Relaxed surfaces of MgSn2Sb2 (Cmc21)

Miller indices refer to the conventional cell with roughly a = 4.7 Å, b = 17.6 Å, c = 7.1 Å. A slab's termination, or an adsorbate's site, needn't be the most stable one. Unless it was free, the lattice is the bulk crystal's, which may come from another functional.

A (130) slab (6 Mg, 12 Sb and 12 Sn atoms), relaxed in r2SCAN+rVV10:
30
Lattice="7.0096 0 0 0 11.1824 0 0 0 24.5875" pbc="T T F"
Sn 1.367 4.749 7.315
Sb 2.813 2.105 7.884
Mg 0.03 1.6 7.955
Sn 2.22 9.985 8.535
Sb 6.212 10.13 8.517
Sb 2.763 6.892 8.93
Sn 5.732 7 9.079
Sb 6.461 3.998 9.43
Mg 3.62 4.239 9.653
Sn 4.881 1.084 10.262
Sn 1.462 1.965 10.764
Mg 0.015 9.923 11.256
Sb 2.887 10.211 11.469
Sn 2.444 7.032 11.897
Sb 6.404 7.181 12.086
Sb 2.899 4.001 12.501
Sn 5.948 4.15 12.69
Sb 6.392 0.971 13.118
Mg 3.52 1.26 13.332
Sn 4.967 9.217 13.823
Sn 1.376 10.099 14.325
Mg 0.115 6.943 14.934
Sb 2.957 7.184 15.157
Sn 2.227 4.182 15.509
Sb 6.268 4.291 15.657
Sb 2.707 1.053 16.07
Sn 5.725 1.197 16.053
Mg 3.534 9.582 16.632
Sb 6.318 9.077 16.703
Sn 4.872 6.434 17.272

A (021) slab (6 Mg, 12 Sb and 12 Sn atoms), relaxed in r2SCAN+rVV10 with the first 10 atoms held:
30
Lattice="4.6395 0 0 -2.3197 11.2138 0 0 0 29.3192" pbc="T T F"
Sb 2.32 2.079 12.631
Sn 0 10.293 13.258
Mg 2.32 7.743 13.531
Sb 0 6.049 13.942
Mg 0 1.307 14.194
Sn 2.32 4.078 14.923
Sb 2.32 9.854 15.515
Sn 0 7.848 16.393
Sn 2.32 0.484 16.623
Sb 0 2.782 16.688
Sb 0 8.866 7.117
Sn 0 5.956 7.582
Mg 2.32 3.045 8.166
Sb 0 1.542 8.59
Mg 2.32 8.258 8.56
Sn 0 10.763 9.449
Sb 2.32 5.469 9.602
Sn 0 3.347 10.938
Sn 0 7.174 11.089
Sb 2.32 9.45 11.24
Sb 2.32 6.419 17.996
Mg 0 0.898 19.006
Sn 2.32 3.495 19.028
Sb 0 10.364 19.216
Mg 0 5.612 19.671
Sn 2.32 8.245 20.377
Sb 0 2.818 21.236
Sn 2.32 0.89 21.611
Sn 2.32 5.114 22.045
Sb 0 7.092 22.125

A (010) slab (4 Mg, 8 Sb and 8 Sn atoms), relaxed in r2SCAN+rVV10:
20
Lattice="4.6395 0 0 0 7.0096 0 0 0 29.8022" pbc="T T F"
Sn 0 2.191 7.377
Sb 0 6.222 7.372
Mg 2.32 7.001 8.759
Sb 2.32 2.873 9.233
Sn 0 4.941 9.995
Sn 0 1.38 11.094
Sb 2.32 6.428 11.715
Mg 2.32 3.574 12.129
Sb 0 2.878 13.778
Sn 0 5.901 13.952
Sn 2.32 2.396 15.85
Sb 2.32 6.382 16.025
Mg 0 0.069 17.673
Sb 0 2.923 18.087
Sn 2.32 4.885 18.708
Sn 2.32 1.436 19.808
Sb 0 6.378 20.569
Mg 0 3.496 21.044
Sb 2.32 2.717 22.43
Sn 2.32 5.696 22.425

A (151) slab (10 Mg, 20 Sb and 20 Sn atoms), relaxed in r2SCAN+rVV10 with the first 17 atoms held:
50
Lattice="8.4059 0 0 -2.0042 13.0447 0 0 0 26.8297" pbc="T T F"
Mg 2.217 8.275 11.062
Sb 7.531 3.716 11.267
Sn 2.088 4.825 11.269
Sb 4.609 6.827 11.822
Sn 5.415 9.913 11.882
Sb -1.321 12.6 12.352
Mg 2.579 1.747 12.498
Sn 5.011 4.067 13.314
Sb 0.322 8.202 13.258
Sn 1.212 11.271 13.382
Mg -0.344 5.406 13.658
Sb 4.971 0.847 13.863
Sn 7.933 1.956 13.865
Sb 2.048 3.959 14.418
Sn 2.854 7.045 14.478
Sb 4.524 9.731 14.948
Mg 6.42 11.924 15.094
Sb 5.781 5.364 7.15
Mg -0.805 7.395 7.678
Sb 7.226 0.817 8.188
Sn -0.298 3.749 8.299
Sn 1.8 9.713 8.278
Mg 4.757 11.034 8.542
Sb 1.73 6.662 8.656
Sn 4.551 7.577 8.735
Sb -1.084 9.859 9.113
Sn -0.681 12.946 9.394
Sb 3.185 2.443 9.788
Mg 5.129 4.572 9.798
Sn 5.733 1.086 10.705
Sn -0.843 7.02 10.773
Sb 2.884 11.094 10.773
Sn 2.549 0.99 15.88
Sb 6.28 5.169 15.855
Sn 6.937 8.292 16.079
Mg 5.433 2.445 16.303
Sb 0.407 10.859 16.422
Sn 3.427 12.081 16.62
Sb 7.927 1.092 16.98
Sn 0.605 4.153 17.065
Sb 2.101 6.945 17.346
Mg 4.026 9.153 17.789
Sn 4.642 5.793 18.328
Sb 3.415 2.343 18.352
Sn 6.452 11.228 18.546
Mg 0.787 12.599 18.873
Sb 6.398 8.166 19.024
Sn 0.901 9.301 18.952
Sn 6.026 1.252 19.356
Sb 3.332 11.399 19.616

A (111) slab (6 Mg, 12 Sb and 12 Sn atoms), relaxed in r2SCAN+rVV10 with the first 12 atoms held:
30
Lattice="8.4059 0 0 1.2803 8.9642 0 0 0 25.8088" pbc="T T F"
Mg 5.501 2.033 10.938
Sn 4.497 5.82 11.093
Sn 2.45 0.742 11.433
Mg 1.298 7.343 12.111
Sb 7.893 1.294 12.395
Sb 3.606 3.246 12.77
Sn 6.653 8.305 13.104
Sb 7.809 5.471 13.262
Sb 3.69 7.399 13.745
Sn 6.139 3.009 14.434
Mg 2.941 1.199 14.715
Sn 1.936 4.985 14.871
Sn 5.109 1.556 7.789
Mg 8.07 2.314 7.864
Sb 2.349 2.255 8.549
Mg 3.708 8.399 8.613
Sb 6.209 4.109 9.052
Sb 1.986 6.285 9.449
Sn 9.053 8.913 9.542
Sb 6.265 8.238 9.896
Sn 8.696 3.841 10.755
Sn 9.515 8.898 15.446
Mg 7.248 6.566 15.902
Sb 5.276 0.488 16.246
Sb 1.129 2.485 16.458
Sb 5.348 4.568 16.83
Sn 4.096 7.323 16.751
Sb 1.201 6.497 17.471
Sn 3.687 2.327 18.024
Sn 7.945 4.19 18.335

A (150) slab (8 Mg, 16 Sb and 16 Sn atoms), relaxed in r2SCAN+rVV10:
40
Lattice="7.0096 0 0 0 14.5308 0 0 0 25.3504" pbc="T T F"
Sb 2.962 13.972 7.136
Sb 6.118 10.921 7.364
Sn 2.136 11.001 7.369
Mg 0.153 13.505 7.504
Sn 1.41 2.048 7.631
Sn 4.554 12.409 9.351
Sb 6.498 0.843 9.501
Mg 3.618 0.813 9.737
Sb 2.881 3.628 9.738
Sn 5.853 3.898 9.795
Mg 6.953 9.725 9.793
Sn 2.378 6.663 10.208
Sb 2.874 9.958 10.164
Sb 6.387 6.944 10.279
Sn 1.284 13.152 10.586
Sb 6.424 11.534 12.187
Sn 4.952 8.532 12.402
Mg 3.592 11.815 12.407
Sb 2.849 0.117 12.637
Sn 2.401 3.131 12.612
Sn 5.906 0.29 12.739
Sb 6.354 3.304 12.713
Mg 0.087 6.137 12.943
Sn 1.447 9.42 12.948
Sb 2.919 6.418 13.163
Sn 4.789 4.8 14.764
Sb 2.882 11.008 15.072
Sn 5.883 11.289 15.143
Sb 6.379 7.993 15.186
Mg 0.113 2.608 15.613
Mg 3.448 8.226 15.557
Sn 2.348 14.054 15.555
Sb 6.385 14.323 15.613
Sb 2.993 2.578 15.849
Sn 1.049 5.542 15.999
Sn 4.915 1.373 17.719
Mg 3.658 4.446 17.847
Sb 2.613 7.031 17.987
Sn 5.641 6.951 17.982
Sb 6.467 3.98 18.214

A (001) slab (8 Mg, 16 Sb and 16 Sn atoms), relaxed in r2SCAN+rVV10 with the first 18 atoms held:
40
Lattice="4.6395 0 0 0 17.506 0 0 0 28.3392" pbc="T T F"
Sn 0 5.388 11.584
Sn 2.32 14.141 11.584
Sb 2.32 3.237 12.051
Sb 0 11.99 12.051
Sb 2.32 7.503 12.152
Sb 0 16.256 12.152
Mg 0 1.658 12.789
Mg 2.32 10.411 12.789
Sn 0 8.249 14.17
Sn 2.32 17.002 14.17
Sn 2.32 3.365 15.089
Sn 0 12.118 15.089
Sb 0 5.516 15.556
Sb 2.32 14.269 15.556
Sb 0 1.25 15.657
Sb 2.32 10.003 15.657
Mg 2.32 7.095 16.293
Mg 0 15.848 16.293
Sn 0 8.242 7.103
Sb 2.32 9.874 8.258
Sb 0 1.241 8.413
Sb 0 5.599 8.591
Sb 2.32 14.257 8.662
Sn 2.32 3.176 8.765
Sn 0 12.231 8.928
Mg 0 15.976 9.197
Mg 2.32 7.107 9.28
Sn 0 9.159 10.439
Sn 2.32 0.46 10.453
Sn 0 9.231 17.526
Sn 2.32 0.059 17.822
Mg 0 2.52 18.379
Sn 0 5.478 18.543
Sn 2.32 13.644 18.541
Sb 2.32 7.187 19.185
Sb 0 15.782 19.242
Sb 0 11.551 19.315
Mg 2.32 10.013 19.703
Sb 2.32 2.074 19.898
Sn 2.32 16.841 20.962

A (001) slab (12 Mg, 24 Sb and 24 Sn atoms), relaxed in r2SCAN+rVV10 with the first 18 atoms held:
60
Lattice="4.6395 0 0 0 17.506 0 0 0 35.3488" pbc="T T F"
Sn 2.32 3.365 15.089
Sn 0 12.118 15.089
Sb 0 5.516 15.556
Sb 2.32 14.269 15.556
Sb 0 1.25 15.657
Sb 2.32 10.003 15.657
Mg 2.32 7.095 16.293
Mg 0 15.848 16.293
Sn 2.32 0.504 17.674
Sn 0 9.257 17.674
Sn 0 5.388 18.593
Sn 2.32 14.141 18.593
Sb 2.32 3.237 19.061
Sb 0 11.99 19.061
Sb 2.32 7.503 19.162
Sb 0 16.256 19.162
Mg 0 1.658 19.798
Mg 2.32 10.411 19.798
Sn 0 8.075 7.066
Sb 2.32 9.715 8.214
Sb 0 1.082 8.382
Sb 0 5.48 8.636
Sn 2.32 3.087 8.739
Sb 2.32 14.136 8.871
Sn 0 12.139 8.991
Mg 2.32 6.987 9.316
Mg 0 15.852 9.295
Sn 2.32 0.325 10.363
Sn 0 9.025 10.366
Sn 0 5.343 11.629
Sn 2.32 14.042 11.821
Sb 2.32 3.043 11.895
Sb 0 11.789 12.038
Sb 2.32 7.424 12.196
Sb 0 16.162 12.231
Mg 0 1.541 12.719
Mg 2.32 10.267 12.744
Sn 2.32 16.923 14.124
Sn 0 8.202 14.16
Sn 0 8.267 21.085
Sn 2.32 16.908 21.195
Sn 2.32 3.296 22.091
Sn 0 12.162 22.09
Sb 0 5.567 22.326
Sb 2.32 14.168 22.642
Sb 0 1.235 22.696
Sb 2.32 9.969 22.655
Mg 2.32 7.058 23.279
Mg 0 15.821 23.415
Sn 0 9.177 24.473
Sn 2.32 17.48 24.898
Sn 0 5.392 25.31
Mg 0 2.459 25.424
Sn 2.32 13.501 25.62
Sb 2.32 6.985 26.172
Sb 0 15.684 26.325
Sb 0 11.423 26.37
Mg 2.32 9.837 26.619
Sb 2.32 2.007 26.939
Sn 2.32 16.776 28.023

A (133) slab (12 Mg, 24 Sb and 24 Sn atoms), relaxed in r2SCAN+rVV10 with the first 24 atoms held:
60
Lattice="11.1824 0 0 2.5204 12.9548 0 0 0 26.7422" pbc="T T F"
Sn 7.246 7.879 10.969
Sb 1.09 5.505 11.09
Sn 9.344 2.401 11.612
Sn 4.077 0.874 11.722
Sb 7.205 0.22 11.857
Mg 12.405 12.076 12.027
Mg 9.593 5.806 12.161
Sn 12.513 8.411 12.404
Sb 0.978 0.987 12.471
Sb 4.429 7.683 12.611
Sn 4.358 10.933 12.934
Sb 9.385 8.559 13.055
Sn 6.457 5.455 13.577
Sn 1.19 3.928 13.687
Sb 4.318 3.274 13.822
Mg 6.998 2.175 13.992
Mg 6.705 8.86 14.126
Sb 9.273 4.041 14.436
Sn 9.625 11.465 14.369
Sb 12.724 10.737 14.576
Sn 10.133 1.032 14.899
Sb 6.498 11.613 15.02
Sn 3.57 8.509 15.542
Sn 9.485 6.982 15.652
Sb 9.019 12.272 7.337
Sn 6.219 9.343 7.754
Sb 4.213 6.987 7.984
Mg 6.796 6.104 8.323
Sb 8.831 8.063 8.379
Mg 6.442 12.645 8.409
Sb 10.054 1.895 8.719
Sn 9.993 5.034 9.006
Sn 6.917 1.557 9.077
Sb 3.949 2.448 9.235
Sn 3.262 12.637 9.559
Sn 9.474 10.714 9.716
Sb 12.594 10.242 9.916
Mg 3.934 8.935 10.027
Mg 1.263 2.793 10.149
Sn 4.183 5.281 10.441
Sb 7.405 4.584 10.648
Sb 6.276 10.75 10.562
Sb 1.466 6.352 15.585
Mg 4.131 5.228 15.923
Mg 3.797 11.949 16.15
Sn 4.242 1.631 16.347
Sb 7.21 0.837 16.588
Sb 6.198 7.56 16.789
Sn 6.96 4.714 16.893
Sb 0.654 1.653 17.207
Mg 9.206 2.87 17.185
Sn 11.32 11.295 17.16
Sn 6.631 10.344 17.771
Sb 9.924 8.966 17.897
Mg 12.663 8.083 18.078
Sn 1.893 5.107 18.284
Sb 3.653 10.05 18.352
Sb 4.572 3.858 18.501
Sn 13.305 12.459 18.998
Sn 4.392 6.806 19.133

A (131) slab (8 Mg, 16 Sb and 16 Sn atoms), relaxed in r2SCAN+rVV10 with the first 15 atoms held:
40
Lattice="8.4059 0 0 3.841 10.502 0 0 0 27.8267" pbc="T T F"
Sn 6.653 7.516 11.657
Sb 9.173 9.594 11.698
Sb 3.69 6.441 11.929
Sn 1.936 3.783 12.112
Sb 1.045 0.778 12.75
Mg 7.144 4.838 13.609
Sn 9.576 7.287 13.826
Mg 4.221 8.67 13.829
Sb 5.248 2.678 14.009
Sn 7.419 10.46 14.218
Sn 4.092 5.379 14.882
Sb 6.613 7.456 14.923
Sb 9.535 4.303 15.154
Sn 7.781 1.645 15.336
Sb 10.732 9.143 15.974
Sn 2.535 0.98 7.471
Sb 10.454 6.987 7.487
Mg 3.662 9.3 7.507
Mg 5.539 1.538 7.864
Sb 8.254 1.525 8.373
Sn 9.018 9.264 8.601
Sb 6.209 8.687 8.694
Sn 4.427 5.988 9.048
Sb 3.76 2.957 9.556
Mg 9.78 6.833 10.295
Sn 3.68 9.731 10.532
Mg 2.956 0.378 10.648
Sb 7.796 4.856 10.831
Sn 6.231 2.204 11.141
Mg 4.729 2.698 16.86
Mg 10.105 6.519 17.023
Sb 2.91 0.478 17.079
Sn 7.076 5.036 17.228
Sn 4.929 8.301 17.378
Sn 1.411 2.885 17.841
Sb 4.177 5.354 17.979
Sb 7.091 2.098 18.322
Sn 9.182 9.807 18.433
Sb 8.309 6.838 19.173
Sn 1.999 4.918 19.926

A (101) slab (12 Mg, 24 Sb and 24 Sn atoms), relaxed in r2SCAN+rVV10 with the first 22 atoms held:
60
Lattice="8.4059 0 0 0 17.506 0 0 0 27.1959" pbc="T T F"
Sn 7.015 9.257 11.791
Sn 2.812 17.002 11.791
Sn 3.578 3.365 12.298
Sn 7.781 5.388 12.298
Sb 4.052 10.003 12.612
Sb 8.171 11.99 12.556
Sb 3.968 14.269 12.556
Sb 8.255 16.256 12.612
Mg 0.38 1.658 12.963
Mg 4.583 7.095 12.963
Sn 5.735 0.504 13.725
Sn 1.532 8.249 13.725
Sn 2.298 12.118 14.233
Sn 6.501 14.141 14.233
Sb 2.772 1.25 14.546
Sb 6.891 3.237 14.491
Sb 2.688 5.516 14.491
Sb 6.975 7.503 14.546
Mg 7.506 10.411 14.898
Mg 3.303 15.848 14.898
Sn 4.454 9.257 15.66
Sn 0.251 17.002 15.66
Mg 4.258 10.01 7.941
Mg 0.055 16.249 7.941
Sn 1.295 9.311 8.063
Sn 5.497 16.948 8.063
Sb 6.926 10.097 8.643
Sb 2.723 16.162 8.643
Sb 2.446 12.052 8.707
Sb 6.649 14.207 8.707
Mg 2.799 1.387 9.326
Mg 7.002 7.366 9.326
Sn 8.141 0.67 10.116
Sn 3.938 8.083 10.116
Sn 4.97 12.195 10.419
Sn 0.768 14.064 10.419
Sb 5.344 1.197 10.621
Sb 1.073 3.267 10.591
Sb 5.276 5.486 10.591
Sb 1.141 7.556 10.621
Mg 1.676 10.502 11.011
Mg 5.879 15.757 11.011
Sn 0.946 3.368 16.198
Sn 5.149 5.385 16.198
Sb 5.651 12.089 16.263
Sb 1.448 14.17 16.263
Sb 1.445 10.102 16.541
Sb 5.648 16.157 16.541
Mg 6.382 1.512 16.806
Mg 2.179 7.241 16.806
Sn 3.219 0.651 17.486
Sn 7.422 8.102 17.486
Sn 8.194 12.236 17.867
Sn 3.992 14.023 17.867
Sb 4.503 3.243 18.155
Sb 0.3 5.51 18.155
Sb 0.308 1.343 18.368
Sb 4.511 7.41 18.368
Sn 7.105 3.455 19.664
Sn 2.902 5.298 19.664

A (110) slab (10 Mg, 20 Sb and 20 Sn atoms), relaxed in r2SCAN+rVV10:
50
Lattice="7.0096 0 0 0 9.0552 0 0 0 36.4851" pbc="T T F"
Sn 1.131 1.3 7.314
Sb 2.844 3.694 7.777
Sb 2.784 7.921 7.878
Sn 5.789 3.559 8.114
Mg 0.417 7.564 9.279
Mg 3.456 1.334 9.427
Sb 6.305 1.092 9.709
Sn 2.32 4.806 10.349
Sb 6.38 5.26 10.556
Sn 3.997 7.339 10.552
Sn 1.464 8.889 11.88
Sb 2.896 2.462 12.225
Sn 5.927 2.525 12.332
Mg 6.942 6.253 13.206
Sb 2.885 6.625 13.526
Sb 6.493 0.002 14.089
Mg 3.662 0.347 14.138
Sn 2.323 3.978 15.097
Sb 6.317 4.185 15.165
Sn 4.932 6.753 15.943
Sn 1.478 7.724 16.112
Sb 2.923 1.277 16.771
Sn 5.956 1.536 16.843
Mg 0.098 5.105 17.802
Sb 2.97 5.418 17.896
Sb 6.475 7.938 18.589
Mg 3.602 8.251 18.683
Sn 2.451 2.765 19.643
Sb 6.428 3.024 19.714
Sn 4.983 5.632 20.373
Sn 1.427 6.604 20.542
Sb 2.812 0.116 21.32
Sn 5.828 0.323 21.388
Mg 0.157 3.954 22.347
Sb 2.988 4.299 22.396
Sb 6.389 6.731 22.959
Mg 3.437 7.103 23.279
Sn 2.422 1.776 24.153
Sb 6.401 1.839 24.26
Sn 4.969 4.467 24.606
Sn 0.493 6.017 25.933
Sb 2.875 8.096 25.929
Sn 5.825 8.551 26.137
Sb 2.801 3.209 26.777
Mg 6.961 2.967 27.058
Mg 3.922 5.792 27.206
Sn 2.285 0.742 28.371
Sb 6.288 5.435 28.607
Sb 6.349 0.607 28.708
Sn 4.635 3.001 29.171

A (241) slab (12 Mg, 24 Sb and 24 Sn atoms), relaxed in r2SCAN+rVV10 with the first 25 atoms held:
60
Lattice="11.4512 0 0 -3.8096 12.636 0 0 0 26.6837" pbc="T T F"
Sn 7.638 10.23 11.094
Sn -0.172 6.157 11.581
Sn 4.722 8.105 11.625
Mg 10.171 0.75 11.703
Sn -0.044 10.819 11.655
Mg 3.399 1.809 12.209
Sb 8.879 7.942 12.712
Sb 4.917 11.077 12.691
Sb 8.945 3.161 12.753
Sb -2.478 12.513 12.831
Sn 3.347 5.048 13.062
Sn 6.988 0.975 13.548
Sn 0.432 2.923 13.592
Sn 7.117 5.637 13.622
Mg 2.071 8.204 13.67
Mg 6.75 9.263 14.176
Sb 4.588 2.76 14.679
Sb 0.626 5.895 14.658
Sb 0.845 10.615 14.72
Sb 4.683 7.331 14.798
Sn 6.698 12.502 15.029
Sn -1.112 8.429 15.515
Sn 2.826 0.455 15.589
Mg 9.231 3.022 15.637
Sn 3.783 10.377 15.56
Sn 8.522 7.671 7.419
Mg 7.092 10.897 8.213
Sb 5.761 8.394 8.594
Sb -1.719 10.004 8.748
Sb 9.811 0.833 8.838
Mg -0.379 12.433 8.784
Sb -1.569 5.569 8.991
Sn 4.367 2.901 9.076
Mg 3.582 6.389 9.447
Sn 1.112 1.151 9.818
Sn 8.095 3.419 9.804
Sn 4.078 11.312 9.828
Mg 7.638 6.849 10.315
Sb 1.883 3.858 10.509
Sb 5.479 0.476 10.663
Sb 1.794 8.291 10.781
Sb 5.569 4.866 10.949
Mg 2.497 4.176 16.163
Sb 7.768 0.765 16.506
Sb 7.942 5.464 16.489
Sb 0.363 2.172 16.616
Sb 7.872 10.141 16.661
Sn 2.372 7.423 17.246
Sn 5.889 3.438 17.34
Sn -0.607 5.344 17.396
Sn 6.129 7.7 17.433
Mg 1.032 10.438 17.575
Mg 5.597 11.385 17.826
Sb 3.557 0.284 18.456
Sb -0.391 8.147 18.523
Sb 3.677 5.005 18.612
Sb 3.515 9.913 18.915
Sn 6.473 0.191 19.103
Sn 1.882 2.742 19.154
Sn -1.981 10.554 19.17
